Relaxed structures: Fd-3m ZnGa2O4(100) on Pnnm FeAs2(101)

1 cell of ZnGa2O4(100) on 1 of FeAs2(101), with [01-1] along [010]; the film is strained by +1.5% and +1.1% in the plane and −1.6% along its normal. The learned potential PET-MAD placed the film on the substrate, for up to three pairs of terminations. DFT then relaxed up to 6 Å on each side of the interface, with the rest of the substrate held and the rest of the film rigid, and the same atoms of each slab alone.

The interface (36 As, 18 Fe, 18 Ga, 36 O and 9 Zn atoms), relaxed in r2SCAN+rVV10:
117
Lattice="5.9521 0 0 0 5.9724 0 0 0 56" pbc="T T F"
As 0.867 1.219 7.466
As 2.109 4.206 7.46
Fe 2.918 2.101 7.891
Fe 0.061 5.087 7.888
As 5.118 2.955 8.037
As 3.812 5.944 8.036
As 2.159 2.828 9.903
As 0.819 5.809 9.904
Fe 2.988 0.652 10.337
Fe 5.941 3.637 10.338
As 5.124 1.507 10.741
As 3.806 4.496 10.742
As 2.158 1.445 12.379
As 0.818 4.431 12.379
Fe 0 2.266 12.827
Fe 2.976 5.252 12.827
As 5.134 0.1 13.276
As 3.794 3.087 13.276
As 2.158 0.072 14.892
As 0.818 3.058 14.892
Fe 0 0.893 15.34
Fe 2.976 3.879 15.34
As 3.794 1.714 15.789
As 5.134 4.7 15.789
As 0.818 1.685 17.404
As 2.158 4.671 17.404
Fe 2.976 2.506 17.853
Fe 0 5.492 17.853
As 3.794 0.341 18.302
As 5.134 3.327 18.302
As 0.818 0.312 19.917
As 2.158 3.298 19.917
Fe 2.976 1.133 20.366
Fe 0 4.119 20.366
As 5.134 1.954 20.814
As 3.794 4.94 20.814
As 2.158 1.925 22.43
As 0.818 4.911 22.43
Fe 0 2.746 22.879
Fe 2.976 5.732 22.879
As 5.134 0.581 23.327
As 3.794 3.567 23.327
As 0.828 3.533 24.94
As 2.152 0.521 24.964
Fe 5.949 1.346 25.383
Fe 2.977 4.36 25.399
As 3.782 2.184 25.8
As 5.145 5.168 25.843
As 0.813 2.197 27.395
As 2.182 5.071 27.604
Fe 3.027 2.949 27.849
Fe 0.045 0.037 27.943
As 3.859 0.774 28.267
As 5.076 3.858 28.287
O 0.607 0.802 29.766
Ga 2.071 1.932 29.883
O 3.475 0.654 30.093
Zn 5.15 0.811 31.007
O 2.023 2.465 31.799
O 5.032 2.532 32.035
Ga 3.496 3.839 32.044
O 2.039 5.022 31.996
Ga 0.608 3.824 32.112
O 5.045 5.093 32.072
Zn 2.049 0.758 32.91
Ga 5.013 2.286 34.03
O 0.394 3.767 34.029
O 3.688 3.771 33.988
Ga 5.017 5.282 34.046
O 0.406 0.804 34.084
O 3.677 0.802 34.084
Zn 2.053 3.788 35.08
O 5.012 2.141 35.997
O 5.021 5.432 35.998
Ga 0.551 0.801 36.073
Ga 3.527 0.802 36.073
O 2.036 2.143 36.151
O 2.046 5.433 36.151
Zn 5.016 3.786 37.094
O 0.702 0.797 38.047
O 3.376 0.806 38.046
Ga 2.039 2.294 38.122
Ga 2.04 5.28 38.123
O 0.702 3.783 38.196
O 3.376 3.792 38.195
Zn 5.015 0.802 39.149
O 2.045 2.446 40.094
O 2.036 5.127 40.093
O 5.022 2.447 40.247
Ga 0.551 3.788 40.169
Ga 3.528 3.788 40.169
O 5.012 5.129 40.246
Zn 2.04 0.8 41.19
O 0.4 3.793 42.142
O 3.678 3.783 42.142
Ga 5.016 2.294 42.219
Ga 5.016 5.28 42.217
O 0.4 0.806 42.291
O 3.678 0.796 42.292
Zn 2.04 3.778 43.205
O 5.018 2.141 44.199
O 5.011 5.434 44.196
Ga 0.555 0.785 44.257
Ga 3.533 0.818 44.272
O 2.026 2.138 44.298
O 2.06 5.429 44.281
Zn 4.948 3.792 45.28
O 0.778 0.763 46.222
Ga 1.999 2.321 46.241
Ga 2.093 5.23 46.208
O 3.345 0.811 46.281
O 3.278 3.737 46.375
O 0.696 3.837 46.454
Zn 5.058 0.79 47.481
Ga 5.483 3.747 48.168
O 4.775 5.25 48.514
O 5.824 2.12 48.554

The strained slab of Fd-3m ZnGa2O4(100) alone (18 Ga, 36 O and 9 Zn atoms), relaxed in r2SCAN+rVV10:
63
Lattice="5.9521 0 0 0 5.9724 0 0 0 32" pbc="T T F"
O 3.716 1.617 6.605
O 0.612 0.497 6.653
Ga 2.091 1.261 6.984
Zn 5.039 0.813 7.658
O 1.999 2.408 8.697
O 2.103 4.993 8.777
O 5.064 2.486 8.927
Ga 3.51 3.708 8.905
Ga 0.612 3.812 8.942
O 5.014 5.069 8.871
Zn 2.042 0.695 9.85
O 3.686 0.771 10.948
Ga 5.042 2.263 10.884
O 3.694 3.738 10.851
O 0.412 3.777 10.867
Ga 5.006 5.256 10.871
O 0.41 0.764 10.953
Zn 2.058 3.756 11.939
Ga 0.56 0.768 12.929
Ga 3.536 0.769 12.928
O 5.021 2.108 12.853
O 5.03 5.399 12.854
O 2.044 2.11 13.006
O 2.054 5.4 13.007
Zn 5.024 3.753 13.95
O 0.711 0.764 14.902
O 3.385 0.773 14.902
Ga 2.048 2.26 14.977
Ga 2.049 5.247 14.979
O 0.71 3.75 15.052
O 3.385 3.759 15.051
Zn 5.023 0.769 16.005
O 2.054 2.413 16.95
O 2.045 5.094 16.949
Ga 0.56 3.755 17.024
Ga 3.536 3.754 17.025
O 5.03 2.413 17.102
O 5.02 5.096 17.102
Zn 2.048 0.767 18.046
O 0.409 3.759 18.997
O 3.687 3.75 18.998
O 0.408 0.772 19.147
O 3.687 0.763 19.148
Ga 5.025 2.261 19.074
Ga 5.024 5.247 19.073
Zn 2.049 3.744 20.061
Ga 0.564 0.752 21.113
Ga 3.542 0.785 21.128
O 5.027 2.108 21.054
O 2.069 5.396 21.137
O 5.02 5.4 21.051
O 2.034 2.104 21.154
Zn 4.957 3.759 22.135
O 0.786 0.73 23.078
O 3.354 0.778 23.137
Ga 2.007 2.288 23.096
Ga 2.102 5.197 23.064
O 3.287 3.704 23.23
O 0.705 3.804 23.31
Zn 5.067 0.756 24.337
Ga 5.492 3.714 25.024
O 5.832 2.086 25.409
O 4.784 5.217 25.369

The interface (36 As, 18 Fe, 18 Ga, 36 O and 9 Zn atoms), relaxed in r2SCAN+rVV10:
117
Lattice="5.9521 0 0 0 5.9724 0 0 0 56" pbc="T T F"
As 0.867 1.219 7.496
As 2.109 4.206 7.49
Fe 2.918 2.101 7.921
Fe 0.061 5.087 7.918
As 5.118 2.955 8.067
As 3.812 5.944 8.067
As 2.159 2.828 9.934
As 0.819 5.809 9.934
Fe 2.988 0.652 10.367
Fe 5.941 3.637 10.369
As 5.124 1.507 10.772
As 3.806 4.496 10.773
As 2.158 1.445 12.409
As 0.818 4.431 12.409
Fe 0 2.266 12.858
Fe 2.976 5.252 12.858
As 5.134 0.1 13.306
As 3.794 3.087 13.306
As 2.158 0.072 14.922
As 0.818 3.058 14.922
Fe 0 0.893 15.371
Fe 2.976 3.879 15.371
As 3.794 1.714 15.819
As 5.134 4.7 15.819
As 0.818 1.685 17.435
As 2.158 4.671 17.435
Fe 2.976 2.506 17.884
Fe 0 5.492 17.884
As 3.794 0.341 18.332
As 5.134 3.327 18.332
As 0.818 0.312 19.948
As 2.158 3.298 19.948
Fe 2.976 1.133 20.397
Fe 0 4.119 20.397
As 5.134 1.954 20.845
As 3.794 4.94 20.845
As 2.158 1.925 22.461
As 0.818 4.911 22.461
Fe 0 2.746 22.91
Fe 2.976 5.732 22.91
As 5.134 0.581 23.358
As 3.794 3.567 23.358
As 2.152 0.553 24.964
As 0.816 3.52 24.997
Fe 5.951 1.377 25.418
Fe 2.981 4.339 25.422
As 3.8 2.188 25.858
As 5.139 5.172 25.876
As 2.144 5.17 27.416
As 0.802 2.126 27.556
Fe 5.879 0.039 27.897
Fe 2.951 2.998 27.965
As 3.778 0.859 28.265
As 5.172 3.761 28.456
O 2.486 3.636 29.743
O 0.349 0.194 29.859
Ga 0.92 4.428 30.171
Zn 4.066 3.512 30.84
Ga 5.845 0.615 31.68
O 1.402 1.768 31.869
O 4.306 1.846 31.854
O 1.368 5.052 31.921
O 4.274 5.2 31.874
Ga 2.76 0.493 32.013
Zn 1.42 3.367 32.963
O 5.684 0.513 33.773
O 3.045 0.502 33.901
Ga 4.393 1.986 33.903
Ga 4.406 4.995 33.883
O 3.078 3.481 33.976
O 5.702 3.484 33.968
Zn 1.347 0.5 34.92
O 4.39 2.148 35.866
Ga 2.896 3.49 35.94
Ga 5.872 3.489 35.941
O 4.381 4.829 35.865
O 1.415 2.148 36.019
O 1.404 4.831 36.018
Zn 4.384 0.502 36.962
O 0.071 3.485 37.914
O 2.745 3.494 37.914
Ga 1.409 1.996 37.99
Ga 1.408 4.982 37.989
O 0.071 0.498 38.064
O 2.745 0.507 38.063
Zn 4.383 3.49 39.016
Ga 2.896 0.503 40.037
Ga 5.872 0.504 40.036
O 1.405 1.843 39.961
O 1.414 5.134 39.962
O 4.38 1.845 40.114
O 4.391 5.135 40.114
Zn 1.408 3.488 41.057
O 3.047 0.499 42.01
O 5.721 0.508 42.009
Ga 4.384 1.995 42.085
Ga 4.385 4.982 42.086
O 3.046 3.485 42.16
O 5.721 3.493 42.159
Zn 1.408 0.579 43.102
O 4.381 2.155 44.061
Ga 2.895 3.463 44.127
Ga 5.886 3.477 44.124
O 1.439 4.833 44.089
O 4.367 4.818 44.055
O 1.418 2.179 44.267
Zn 4.259 0.513 45.13
Ga 1.437 5.114 45.962
O 0.113 3.62 46.072
O 0.01 0.448 46.158
O 2.651 0.548 46.245
O 2.755 3.585 46.194
Ga 1.415 2.053 46.386
Zn 4.424 4.037 47.096
Ga 5.693 0.559 48.083
O 0.789 1.954 48.18
O 4.775 5.145 48.548

The strained slab of Fd-3m ZnGa2O4(100) alone (18 Ga, 36 O and 9 Zn atoms), relaxed in r2SCAN+rVV10:
63
Lattice="5.9521 0 0 0 5.9724 0 0 0 33.6" pbc="T T F"
O 2.689 3.82 7.274
O 5.913 5.863 7.625
Ga 1.329 4.784 7.714
Zn 3.788 3.476 8.733
Ga 5.796 0.476 9.425
O 1.353 1.706 9.575
O 4.27 1.81 9.628
O 1.443 5.032 9.644
O 4.239 5.128 9.736
Ga 2.748 0.484 9.857
Zn 1.381 3.327 10.669
O 5.674 0.469 11.546
O 3.029 0.488 11.725
Ga 4.394 1.953 11.686
Ga 4.382 4.952 11.683
O 3.042 3.431 11.756
O 5.699 3.445 11.75
Zn 1.318 0.463 12.714
O 4.374 2.106 13.652
Ga 2.88 3.449 13.727
Ga 5.856 3.448 13.727
O 4.364 4.788 13.651
O 1.399 2.107 13.805
O 1.388 4.789 13.805
Zn 4.368 0.461 14.748
O 0.055 3.444 15.701
O 2.729 3.453 15.7
O 2.729 0.466 15.849
Ga 1.393 1.954 15.777
Ga 1.392 4.94 15.776
O 0.055 0.457 15.85
Zn 4.368 3.449 16.803
O 1.389 1.802 17.747
O 1.398 5.093 17.748
Ga 2.88 0.462 17.823
Ga 5.856 0.462 17.823
O 4.364 1.803 17.9
O 4.375 5.093 17.901
Zn 1.392 3.447 18.844
O 3.031 0.458 19.797
O 5.705 0.467 19.796
Ga 4.368 1.954 19.872
O 3.031 3.443 19.946
O 5.705 3.452 19.945
Ga 4.369 4.941 19.873
Zn 1.392 0.538 20.889
O 4.364 2.114 21.847
O 4.351 4.776 21.842
Ga 2.879 3.421 21.914
Ga 5.87 3.436 21.911
O 1.423 4.792 21.875
O 1.402 2.138 22.053
Zn 4.243 0.472 22.917
Ga 1.421 5.073 23.748
O 5.946 0.407 23.944
O 0.097 3.578 23.858
O 2.636 0.507 24.032
O 2.739 3.544 23.981
Ga 1.399 2.012 24.172
Zn 4.408 3.996 24.883
Ga 5.677 0.518 25.869
O 0.773 1.912 25.967
O 4.759 5.104 26.334
